Relaxed structures: Fm-3m SrTe(100) on P3221 SiO2(01-11)

3 cells of SrTe(100) on 2 of SiO2(01-11), with [011] along [2-1-10]; the film is strained by +3.2% and −3.5% in the plane and +0.3% along its normal. The learned potential PET-MAD placed the film on the substrate, for up to three pairs of terminations. DFT then relaxed up to 6 Å on each side of the interface, with the rest of the substrate held and the rest of the film rigid, and the same atoms of each slab alone.

The interface (72 O, 36 Si, 18 Sr and 18 Te atoms), relaxed in r2SCAN+rVV10:
144
Lattice="4.874 0 0 0 13.6808 0 0 0 51.2" pbc="T T F"
O 3.545 5.478 6.709
O 1.108 12.318 6.709
O 1.809 3.472 7.508
O 4.245 10.313 7.508
Si 2.731 4.816 7.823
Si 0.294 11.656 7.823
O 4.761 1.616 7.973
O 2.324 8.456 7.973
Si 1.31 2.265 8.393
Si 3.747 9.106 8.393
O 2.303 0.99 8.521
O 4.74 7.83 8.521
O 1.646 5.864 8.612
O 4.083 12.705 8.612
Si 3.807 0.562 8.678
Si 1.37 7.403 8.678
O 3.58 4.306 9.181
O 1.143 11.146 9.181
O 1.1 2.708 9.954
O 3.537 9.549 9.954
O 4.152 0.84 10.624
O 1.715 7.68 10.624
Si 3.594 4.703 10.712
Si 1.157 11.543 10.712
O 4.586 5.973 10.996
O 2.149 12.813 10.996
Si 0.173 2.236 11.146
Si 2.61 9.077 11.146
O 2.179 5.136 11.347
O 4.616 11.976 11.347
O 4.017 3.386 11.575
Si 1.16 6.329 11.566
O 1.58 10.226 11.575
Si 3.597 13.17 11.566
O 1.107 1.922 12.401
O 3.544 8.762 12.401
O 1.107 6.646 13.142
O 3.544 13.487 13.142
Si 1.132 2.183 13.997
Si 3.569 9.024 13.997
O 4.112 5.115 14.145
O 1.675 11.955 14.145
O 2.092 3.444 14.317
O 4.529 10.285 14.317
Si 0.173 6.402 14.432
Si 2.61 13.242 14.432
O 4.529 2.519 14.547
O 2.092 9.36 14.547
O 1.675 0.849 14.72
O 4.112 7.689 14.72
Si 3.569 3.78 14.868
Si 1.132 10.621 14.868
O 1.107 6.158 15.723
O 3.544 12.998 15.723
O 3.544 4.042 16.463
O 1.107 10.882 16.463
Si 1.132 6.419 17.318
Si 3.569 13.259 17.318
O 1.675 2.51 17.467
O 4.112 9.351 17.467
O 4.529 0.84 17.639
O 2.092 7.68 17.639
Si 2.61 3.797 17.754
Si 0.173 10.638 17.754
O 4.529 6.755 17.869
O 2.092 13.595 17.869
O 1.675 5.085 18.041
O 4.112 11.925 18.041
Si 1.132 1.176 18.189
Si 3.569 8.016 18.189
O 3.544 3.553 19.044
O 1.107 10.393 19.044
O 1.107 1.437 19.785
O 3.544 8.277 19.785
Si 3.573 3.869 20.631
Si 1.145 10.706 20.63
O 4.156 13.62 20.846
O 4.539 5.159 20.904
O 2.111 11.974 20.869
Si 0.2 1.239 21.084
O 2.053 4.185 21.086
O 1.749 6.798 21.119
Si 2.685 8.117 21.153
O 4.545 11.027 21.201
O 4.121 2.52 21.33
O 1.73 9.396 21.377
Si 3.559 12.282 21.515
Si 1.116 5.391 21.589
O 1.212 1.109 22.338
O 3.692 8.02 22.441
O 3.426 12.518 23.086
O 3.545 4.212 23.234
O 0.947 5.41 23.236
Si 1.098 1.24 23.947
Si 3.619 8.08 24.052
Si 4.508 5.176 24.161
O 1.611 10.985 24.201
O 4.427 1.661 24.255
Si 3.517 2.983 24.33
O 2.002 2.498 24.483
Si 2.589 12.301 24.464
O 2.139 8.411 24.594
O 1.53 13.548 24.615
O 3.988 6.611 24.677
O 4.592 9.16 24.762
Si 1.233 9.691 25.059
O 4.329 4.035 25.396
O 3.552 12.121 25.675
Te 1.527 10.105 27.521
Sr 4.045 7.792 27.711
Sr 4.181 12.746 27.729
Te 1.66 5.697 27.809
Te 1.74 1.259 27.926
Sr 4.176 3.465 27.911
Sr 1.671 5.697 31.124
Te 4.095 8.013 31.064
Te 4.107 12.487 31.12
Sr 1.684 1.149 31.155
Te 4.117 3.442 31.216
Sr 1.66 10.255 31.183
Te 1.671 1.141 34.475
Sr 4.108 3.421 34.475
Te 1.671 5.701 34.475
Sr 4.108 7.981 34.475
Te 1.671 10.261 34.475
Sr 4.108 12.541 34.475
Sr 1.671 1.141 37.824
Te 4.108 3.421 37.824
Sr 1.671 5.701 37.824
Te 4.108 7.981 37.824
Sr 1.671 10.261 37.824
Te 4.108 12.541 37.824
Te 1.674 1.145 41.13
Te 1.674 5.705 41.13
Te 1.674 10.265 41.13
Sr 4.114 3.425 41.174
Sr 4.114 7.985 41.174
Sr 4.114 12.545 41.174
Sr 1.676 1.144 44.389
Sr 1.676 5.704 44.389
Sr 1.676 10.265 44.389
Te 4.112 3.425 44.515
Te 4.112 7.986 44.515
Te 4.112 12.546 44.515

The strained slab of Fm-3m SrTe(100) alone (18 Sr and 18 Te atoms), relaxed in r2SCAN+rVV10:
36
Lattice="4.874 0 0 0 13.6808 0 0 0 30.24" pbc="T T F"
Te 1.698 1.144 6.755
Te 1.698 5.705 6.755
Te 1.698 10.265 6.755
Sr 4.137 3.423 6.881
Sr 4.137 7.983 6.881
Sr 4.137 12.544 6.881
Sr 1.697 1.142 10.095
Te 4.132 3.423 10.139
Sr 1.697 5.702 10.095
Te 4.132 7.983 10.139
Sr 1.697 10.262 10.095
Te 4.132 12.544 10.139
Te 1.695 1.14 13.445
Sr 4.132 3.421 13.445
Te 1.695 5.701 13.445
Sr 4.132 7.981 13.445
Te 1.695 10.261 13.445
Sr 4.132 12.541 13.445
Sr 1.695 1.14 16.794
Te 4.132 3.421 16.794
Sr 1.695 5.701 16.794
Te 4.132 7.981 16.794
Sr 1.695 10.261 16.794
Te 4.132 12.541 16.794
Te 1.698 1.144 20.1
Sr 4.138 3.425 20.144
Te 1.698 5.705 20.1
Sr 4.138 7.985 20.144
Te 1.698 10.265 20.1
Sr 4.138 12.545 20.144
Sr 1.7 1.144 23.359
Sr 1.7 5.704 23.359
Sr 1.7 10.264 23.359
Te 4.136 3.425 23.485
Te 4.136 7.985 23.485
Te 4.136 12.546 23.485
